Relaxed structures: amorphous Ta45La37Hf18 oxide

A learned potential made each cell by melting and quenching, and DFT then relaxed it at 0 K.

A cell of the glass, with its volume free (Hf6La12O65Ta14), relaxed in r2SCAN+rVV10:
97
Lattice="11.0881 0 0 0 11.0881 0 0 0 11.0881" pbc="T T T"
O 6.671 5.769 0.013
O 4.329 6.768 0.254
O 0.107 7.905 0.442
Ta 4.294 2.723 0.461
O 7.805 2.764 0.745
O 0.841 5.397 0.753
O 7.877 10.486 0.775
Ta 1.199 9.317 0.911
La 9.627 1.165 0.977
O 5.337 1.287 1.118
Hf 8.441 4.597 1.079
O 9.21 6.603 1.096
Hf 8.08 8.311 1.127
Ta 1.155 3.587 1.349
La 4.985 10.131 1.444
O 4.99 3.909 1.746
Hf 5.654 5.882 1.797
O 10.149 3.933 1.892
O 2.761 2.361 2.015
O 2.619 10.587 2.039
O 10.909 10.111 2.125
O 6.406 7.823 2.167
O 2.043 8.061 2.348
O 0.417 1.859 2.438
O 7.24 4.984 2.62
La 0.007 6.491 2.788
O 8.775 8.886 2.933
La 6.704 2.113 2.957
O 4.02 6.016 3.044
Ta 1.906 0.913 3.087
O 6.158 10.856 3.139
O 8.962 1.365 3.219
O 1.282 4.306 3.17
Ta 3.169 7.484 3.783
Ta 10.17 9.866 3.937
O 4.327 8.889 4.049
La 10.301 2.968 4.232
O 0.639 11.078 4.376
O 10.913 8.327 4.541
La 6.795 9.181 4.478
O 9.888 5.508 4.596
O 2.539 1.696 4.676
La 3.121 4.173 4.71
O 1.766 6.608 4.682
O 5.172 2.632 4.762
O 8.055 3.512 4.925
O 6.845 6.555 5.042
O 8.906 10.354 5.255
Ta 8.269 5.235 5.6
O 4.104 6.335 5.644
O 6.184 0.18 6.215
O 1.157 4.316 6.33
La 0.296 6.818 6.536
La 1.632 0.396 6.587
O 10.528 1.871 6.575
Ta 5.192 2.129 6.562
Ta 5.629 6.588 6.611
O 8.889 7.216 6.568
O 5.889 8.469 6.714
O 6.765 5.04 6.949
La 8.427 0.832 6.966
O 4.038 3.581 6.974
O 3.242 9.529 6.973
O 9.377 4.567 7.125
O 3.969 0.868 7.315
O 0.752 9.015 7.345
O 6.766 2.434 7.554
Hf 5.063 10.195 7.579
Hf 11.072 3.567 7.656
O 8.138 9.757 8.002
O 2.195 6.946 8.257
Ta 8.674 7.951 8.284
O 1.47 2.321 8.45
O 4.929 6.056 8.473
Ta 2.269 8.801 8.489
O 7.186 6.978 8.812
O 10.355 7.261 8.796
O 1.755 10.824 8.787
La 2.973 4.657 8.857
O 4.412 8.668 9.038
La 7.082 4.248 9.121
O 0.562 4.907 9.072
O 6.017 10.91 9.235
O 8.768 0.79 9.555
Ta 7.691 10.414 9.946
Ta 1.572 1.16 10.014
O 5 3.422 9.958
Ta 5.414 7.308 9.966
O 9.154 4.808 10.213
O 8.78 8.742 10.22
Hf 10.668 6.104 10.414
O 2.299 8.986 10.493
O 3.265 1.135 10.676
O 6.379 8.735 10.828
O 0.368 2.446 10.996
O 0.564 10.948 11.044
O 2.618 3.765 11.082

A cell of the glass, with its volume free (Hf6La12O70Ta16), relaxed in r2SCAN+rVV10:
104
Lattice="11.2824 0 0 0 11.2824 0 0 0 11.2824" pbc="T T T"
O 9.257 3.594 0.169
O 0.619 4.056 0.199
O 6.473 5.721 0.226
O 0.268 9.929 0.24
O 6.712 10.577 0.312
La 2.858 3.392 0.527
O 3.451 5.904 0.521
O 8.017 8.125 0.509
La 4.35 10.265 0.459
Ta 9.859 8.898 0.634
O 10.637 1.492 0.781
Ta 0.874 0.321 0.897
O 6.462 2.175 0.907
O 2.822 8.474 0.908
O 2.687 0.671 1.377
Ta 6.478 7.154 1.528
Ta 10.575 3.391 1.601
O 8.736 10.995 1.89
Ta 2.912 7.028 2.123
O 5.982 8.971 2.22
O 5.196 0.205 2.45
O 0.974 6.872 2.432
O 3.982 2.802 2.48
O 10.2 8.86 2.504
Ta 6.986 10.649 2.538
Ta 5.81 2.251 2.616
O 1.035 3.023 2.587
O 10.476 5.03 2.582
O 7.756 6.505 2.621
O 4.933 6.674 2.581
O 0.571 0.126 2.742
O 9.458 2.641 3.005
O 2.816 5.199 3.049
O 6.424 3.897 3.32
O 7.156 1.104 3.616
La 2.495 1.316 3.75
Hf 0.957 4.861 3.745
Ta 11.165 7.806 3.799
O 3.049 7.992 3.782
La 9.81 0.585 4.061
La 8.481 4.832 4.139
O 7.476 9.785 4.201
La 5.361 8.27 4.488
La 4.487 4.604 4.648
O 9.751 6.976 4.589
O 4.937 2.064 4.721
O 1.001 6.547 4.966
O 0.577 9.078 5.002
O 2.078 3.599 5.126
O 0.499 1.432 5.219
O 10.809 4.241 5.2
O 6.113 6.198 5.413
O 3.752 9.618 5.549
Ta 6.437 1.489 5.802
Hf 2.283 8.223 5.81
O 8.192 0.677 5.871
O 7.47 3.208 5.963
O 3.431 6.498 6.082
O 5.914 10.928 6.202
Ta 0.576 2.984 6.258
Hf 7.819 9.948 6.379
O 8.367 8.022 6.564
O 8.33 5.45 6.687
O 9.868 10.349 6.664
O 5.908 8.582 6.88
La 10.346 6.837 7.018
O 10.061 2.767 7.219
Hf 6.837 6.835 7.24
O 3.841 4.175 7.363
Ta 4.528 10.016 7.443
O 3.454 0.305 7.486
O 5.756 1.867 7.49
O 1.334 7.229 7.472
Ta 8.486 3.766 7.551
O 1.02 4.6 7.614
Ta 2.588 5.663 7.595
O 3.084 8.85 7.785
O 1.302 2.072 7.871
O 7.934 10.227 8.387
Ta 10.072 10.465 8.522
O 5.603 5.763 8.612
O 0.705 10.821 8.625
Hf 5.08 3.314 8.679
O 10.582 8.6 8.723
O 9.638 4.898 8.76
O 7.255 3.422 8.918
Ta 2.325 0.781 8.962
O 7.655 7.405 9.144
O 5.383 9.965 9.171
O 9.743 0.993 9.278
O 3.061 6.333 9.299
O 3.728 2.048 9.533
La 11.061 2.996 9.574
La 1.505 8.562 9.637
Hf 7.146 9.191 9.993
O 2.754 10.56 10.097
Ta 4.801 6.09 10.377
O 4.73 4.166 10.49
O 9.126 10.021 10.483
O 1.398 1.538 10.588
La 8.741 5.817 10.676
O 5.423 7.903 10.947
La 8.324 1.147 11.151
O 10.559 7.374 11.223

A cell of the glass, with its volume free (Hf6La13O69Ta15), relaxed in r2SCAN+rVV10:
103
Lattice="11.4325 0 0 0 11.4325 0 0 0 11.4325" pbc="T T T"
O 3.671 6.633 0.187
O 9.58 5.399 0.378
O 1.077 5.888 0.353
La 7.288 5 0.474
O 8.368 8.799 0.487
O 2.959 9.414 0.71
O 7.203 2.653 0.83
Ta 4.689 7.948 1.212
O 10.243 10.389 1.372
O 3.402 0.659 1.534
O 11.402 3.757 1.505
O 10.826 7.701 1.479
O 6.223 6.873 1.558
Ta 8.428 10.541 1.572
Ta 10.972 5.844 1.65
O 4.407 3.228 1.803
O 8.618 0.959 2.111
La 2.804 4.925 2.214
La 11.286 1.547 2.362
Hf 2.915 10.335 2.57
O 5.856 1.267 2.818
O 3.738 6.998 2.772
O 4.719 9.206 2.833
Ta 7.456 2.333 2.902
O 7.405 9.693 2.875
Ta 3.844 1.869 3.049
O 7.481 4.229 2.965
O 0.899 5.822 3.029
O 1.133 11.127 2.961
O 2.161 2.681 3.212
O 9.647 5.849 3.168
La 7.722 7.391 3.419
O 9.432 2.708 3.642
O 3.662 0.125 4.064
O 2.41 8.965 4.228
O 9.228 10.873 4.426
Ta 9.319 4.48 4.534
La 6.176 10.948 4.538
O 5.805 7.04 4.554
Ta 4.126 7.909 4.585
O 7.442 1.672 4.715
La 0.648 7.169 4.805
O 11.349 1.52 4.872
O 4.418 2.59 4.891
O 11.124 9.19 5.04
O 2.946 6.312 5.08
O 10.995 4.936 5.237
La 1.195 10.981 5.256
Hf 9.364 1.136 5.355
O 8.094 5.536 5.389
O 7.927 8.536 5.527
O 4.774 9.517 5.598
Hf 9.517 9.598 6.078
O 9.407 3.117 6.2
La 0.492 3.205 6.526
Ta 3.815 2.218 6.625
O 7.89 11.373 6.633
O 2.222 1.318 6.677
O 2.763 3.988 6.659
O 4.293 7.478 6.714
O 10.5 11.31 6.836
O 5.127 0.694 6.943
La 6.794 6.838 6.89
Ta 3.21 5.893 7.005
O 1.298 6.543 7.085
O 10.254 7.899 7.176
O 6.966 2.774 7.441
O 5.022 5.06 7.364
Ta 6.849 0.838 7.925
La 4.533 9.591 8.039
Hf 8.868 3.481 8.133
O 10.024 5.162 8.085
Ta 11.134 6.628 8.269
O 4.257 2.753 8.433
O 10.825 2.629 8.506
O 7.429 5.023 8.457
Ta 5.844 3.943 8.697
O 6.583 8.216 8.749
O 2.373 9.703 8.828
O 8.593 1.272 8.875
O 3.277 6.375 8.878
O 6.452 10.777 8.958
La 10.852 0.204 9.213
O 0.944 5.247 9.253
O 6.358 1.964 9.746
O 9.296 9.799 9.725
O 10.912 7.42 9.916
O 4.135 11.183 10.139
O 8.625 3.515 10.213
Hf 7.295 9.389 10.189
O 1.719 0.862 10.436
O 5.472 4.436 10.439
Ta 2.444 5.646 10.448
Ta 2.408 10.523 10.53
La 11.083 3.738 10.65
O 0.471 10.005 10.714
Ta 8.113 1.717 10.854
La 4.145 1.962 10.991
O 2.682 3.9 10.958
O 9.991 1.488 11.189
O 5.633 8.934 11.335
Hf 10.41 8.858 11.278
O 7.546 11.282 11.382

A cell of the glass, with its volume free (Hf6La12O65Ta14), relaxed in r2SCAN+rVV10:
97
Lattice="11.0696 0 0 0 11.0696 0 0 0 11.0696" pbc="T T T"
Ta 3.081 2.519 0.036
O 0.039 4.358 0.042
La 5.764 0.02 0.376
O 8.334 4.09 0.353
La 8.74 8.689 0.53
Ta 1.223 9.584 0.502
Ta 8.459 2.095 0.645
O 2.736 4.452 0.566
O 10.702 10.588 0.563
O 8.239 0.198 0.936
O 0.141 8.152 1.093
O 5.875 8.267 1.143
O 9.403 6.343 1.238
O 1.663 2.126 1.374
O 4.382 2.725 1.433
O 1.133 5.99 1.625
O 3.951 6.648 1.605
O 9.975 2.552 1.956
Hf 0.716 3.907 1.988
O 1.962 10.283 2.048
O 7.218 2.484 2.073
O 5.979 5.157 2.112
Hf 4.033 4.517 2.324
O 5.302 0.402 2.674
Ta 5.605 7.026 2.724
Ta 10.797 7.001 2.653
La 10.27 0.299 2.828
La 8.22 4.677 2.877
O 9.607 8.556 2.958
La 3.099 1.151 3.136
O 7.428 6.998 3.066
O 10.661 5.043 3.205
O 2.281 4.022 3.286
O 8.253 0.852 3.816
Hf 6.376 1.706 3.756
O 4.718 2.982 4.018
O 4.489 5.765 4.038
O 0.849 7.58 4.049
O 5.355 8.397 4.061
O 1.01 1.038 4.441
O 7.18 3.482 4.771
O 9.15 6.008 4.831
O 3.375 10.476 4.868
La 8.245 7.987 5.04
La 1.865 5.767 5.214
O 9.729 10.41 5.196
La 1.051 9.604 5.428
O 9.843 2.121 5.524
Hf 5.38 4.437 5.451
O 6.564 0.516 5.618
Ta 4.42 9.122 5.584
Ta 8.522 0.745 5.757
O 0.782 3.858 5.938
O 3.021 8.005 5.899
Ta 0.742 1.992 6.124
O 6.661 5.756 6.16
La 8.964 4.461 6.495
O 6.354 8.711 6.518
O 3.704 5.13 6.589
O 2.589 2.235 6.926
O 1.069 0.261 7.087
O 5.209 3.179 7.128
O 0.463 6.492 7.097
O 10.951 9.087 7.326
O 4.494 9.96 7.345
O 7.863 2.209 7.366
O 8.779 7.058 7.385
O 8.349 10.692 7.423
O 10.78 2.282 7.831
Ta 6.49 10.265 7.786
Hf 3.259 3.763 7.929
Ta 10.412 7.519 8.165
La 6.498 6.772 8.252
Ta 6.496 2.703 8.537
La 3.129 0.254 8.602
O 5.691 0.735 8.626
O 7.074 4.456 8.722
O 9.797 4.559 8.879
La 10.464 10.934 8.921
O 1.709 4.62 9.053
O 6.809 9.3 9.296
Ta 0.087 3.223 9.408
O 4.274 3.018 9.533
O 9.745 8.893 9.587
O 1.688 2.124 9.669
O 4.618 6.585 9.711
O 1.494 10.163 9.766
O 10.894 6.626 9.915
O 7.99 6.773 10.135
O 7.067 2.02 10.339
O 9.952 2.032 10.315
O 4.332 9.505 10.341
Ta 9.221 5.476 10.565
Hf 1.551 5.933 10.717
O 2.338 7.815 10.892
O 3.614 0.731 11.005
Ta 4.296 7.797 11.032

A cell of the glass, with its volume free (Hf6La12O70Ta16), relaxed in r2SCAN+rVV10:
104
Lattice="11.3904 0 0 0 11.3904 0 0 0 11.3904" pbc="T T T"
O 8.572 6.441 0.083
O 1.861 0.726 0.198
O 5.643 2.033 0.252
O 3.776 9.058 0.274
O 11.082 10.709 0.335
O 6.513 10.705 0.529
Ta 3.472 1.593 0.843
O 1.11 7.35 0.807
O 6.037 8.032 1.103
La 8.893 10.836 1.085
O 3.64 6.548 1.155
O 4.254 0.032 1.699
O 10.695 1.473 1.656
Ta 0.706 0.215 1.754
O 1.132 4.196 1.837
Ta 5.264 9.761 1.812
Ta 8.817 7.056 1.869
Ta 2.487 8.073 1.89
O 9.842 8.606 1.878
O 1.615 9.741 1.992
O 7.9 1.476 2.11
Hf 6.224 2.658 2.122
O 4.151 2.956 2.217
O 7.113 4.36 2.252
O 2.071 1.57 2.451
O 10.025 5.894 2.528
La 9.813 3.478 2.684
La 5.524 6.128 2.67
O 4.178 8.575 2.902
Hf 2.311 3.54 3.227
O 7.568 7.347 3.25
O 6.263 10.35 3.254
O 0.093 11.049 3.514
O 8.745 10.523 3.574
O 3.467 5.145 3.69
O 1.899 7.497 3.687
O 6.112 1.779 3.898
La 11.165 8.758 3.896
Ta 7.89 0.73 4.019
O 0.377 3.535 4.223
O 9.296 1.829 4.426
O 9.408 4.446 4.837
O 5.193 6.863 4.992
Hf 3.09 6.459 5.134
La 6.932 9.007 5.057
O 2.688 11.3 5.133
O 2.626 2.66 5.154
La 0.472 1.124 5.252
La 4.643 1.207 5.549
O 10.831 6.724 5.46
O 6.195 4.146 5.575
Ta 11.024 4.781 5.564
O 7.05 0.211 5.713
O 9.47 8.812 5.735
O 4.744 9.713 5.814
O 1.754 5.16 5.977
O 0.728 9.959 6.203
O 7.605 6.879 6.269
Ta 2.96 9.839 6.297
O 9.987 0.259 6.402
Ta 6.005 5.672 6.435
O 2.555 7.906 6.583
Ta 9.45 7.144 6.904
Ta 2.317 3.278 7.032
O 0.027 3.446 6.962
O 4.118 5.713 6.958
Ta 10.454 9.971 7.119
O 4.097 2.714 7.351
O 10.01 5.358 7.385
O 1.572 1.639 7.604
La 8.104 0.914 7.715
O 8.218 9.792 7.705
O 10.693 8.16 7.935
O 3.285 10.744 7.851
O 6.5 5.252 8.296
Hf 2.683 6.564 8.353
O 2.335 4.435 8.515
O 9.859 2.069 8.685
Ta 10.351 3.831 8.715
O 8.506 7.28 8.714
O 10.563 10.637 8.858
O 6.289 1.802 8.993
O 3.801 8.105 9.176
O 1.065 6.702 9.423
Ta 7.579 9.289 9.416
O 5.742 10.207 9.37
La 4.77 3.719 9.451
O 8.79 4.492 9.602
La 0.578 0.885 9.655
O 6.448 7.737 9.809
O 1.563 10.011 9.805
Hf 3.481 10.007 9.764
Ta 7.557 5.967 9.873
O 7.911 11.334 9.903
O 3.711 5.796 9.971
O 0.162 3.625 10.06
O 4.093 0.485 10.445
Ta 6.069 0.524 10.392
La 11.265 8.57 10.423
O 8.831 9.089 10.749
Hf 4.759 7.269 10.91
O 3.157 3.062 11.039
O 6.062 5.485 10.972
La 1.716 5.113 11.248

A cell of the glass, with its volume free (Hf6La13O69Ta15), relaxed in r2SCAN+rVV10:
103
Lattice="11.3643 0 0 0 11.3643 0 0 0 11.3643" pbc="T T T"
O 2.472 8.928 0.082
O 5.76 2.358 0.182
O 9.611 9.645 0.232
O 8.305 2.944 0.463
O 10.225 4.949 0.546
O 1.699 3.37 0.636
Ta 7.835 8.963 0.643
O 6.081 8.08 0.804
Ta 1.389 1.337 0.88
O 8.64 7.331 1.227
O 10.783 2.024 1.399
O 5.394 4.609 1.387
O 2.934 6.412 1.434
Ta 1.653 7.733 1.431
O 0.799 11.046 1.411
O 3.452 1.452 1.556
Ta 9.551 5.823 2.021
O 7.652 10.253 1.967
O 0.272 6.573 2.239
La 6.963 2.923 2.272
La 3.159 4.019 2.334
La 10.054 10.959 2.323
O 7.876 5.04 2.445
La 5.916 6.567 2.576
O 1.853 8.944 2.814
O 1.413 1.806 2.957
O 10.364 4.361 3.211
O 10.481 9.015 3.416
Ta 11.159 2.696 3.507
O 4.656 8.288 3.562
O 9.633 1.571 3.716
O 6.672 1.157 3.931
O 1.42 4.247 3.923
O 9.754 6.595 3.877
O 7.415 7.937 3.874
La 6.201 10.002 4.037
O 4.577 3.032 4.162
O 4.119 5.635 4.234
Hf 0.356 5.856 4.29
Hf 0.906 9.14 4.579
Ta 9.113 8.278 4.665
O 1.819 7.154 4.81
O 0.316 11.032 4.823
O 8.494 10.106 4.943
La 2.154 0.951 5.231
Hf 3.816 7.624 5.198
O 0.182 2.4 5.349
Ta 5.613 1.737 5.352
O 4.629 0.15 5.462
O 2.714 9.618 5.503
O 6.404 3.838 5.626
Ta 4.533 4.505 5.737
O 10.89 8.307 5.818
La 9.603 0.614 6.068
O 10.973 5.607 6.131
O 5.301 9.022 6.067
O 5.064 6.311 6.405
O 8.72 7.382 6.36
O 3.992 2.583 6.468
O 9.037 3.011 6.79
O 6.732 1.576 6.872
O 2.979 4.777 7.007
Ta 3.811 9.907 7.227
O 2.753 0.22 7.4
La 11.206 3.595 7.446
Ta 7.417 3.747 7.415
Ta 10.516 7.085 7.448
O 3.443 7.974 7.353
O 11.275 0.908 7.673
La 7.023 7.971 7.775
O 5.31 4.235 7.872
O 7.763 5.443 8.004
O 0.72 8.005 8.005
O 8.539 10.733 7.951
Hf 3.925 6.172 8.294
Ta 3.624 3.073 8.375
O 5.31 10.073 8.42
O 1.826 2.59 8.583
O 11.028 5.714 8.654
O 9.44 8.139 8.72
Hf 1.31 0.415 8.955
O 2.728 9.775 9.01
La 6.854 0.541 9.08
O 7.289 2.936 9.129
O 4.553 1.746 9.333
O 5.52 6.829 9.331
O 2.601 6.952 9.607
Hf 9.511 10.005 9.569
O 0.188 10.107 9.554
O 10.373 3.405 9.683
O 3.64 4.488 9.682
Ta 1.392 8.492 9.722
O 7.455 9.397 10.146
O 9.008 0.651 10.31
La 6.185 4.5 10.468
La 4.621 8.814 10.526
O 0.263 1.296 10.578
O 2.575 0.72 10.669
La 0.785 5.064 10.659
Ta 9.832 2.237 10.988
O 0.453 7.518 11.126
Ta 4.377 1.128 11.309
O 5.339 10.939 11.288
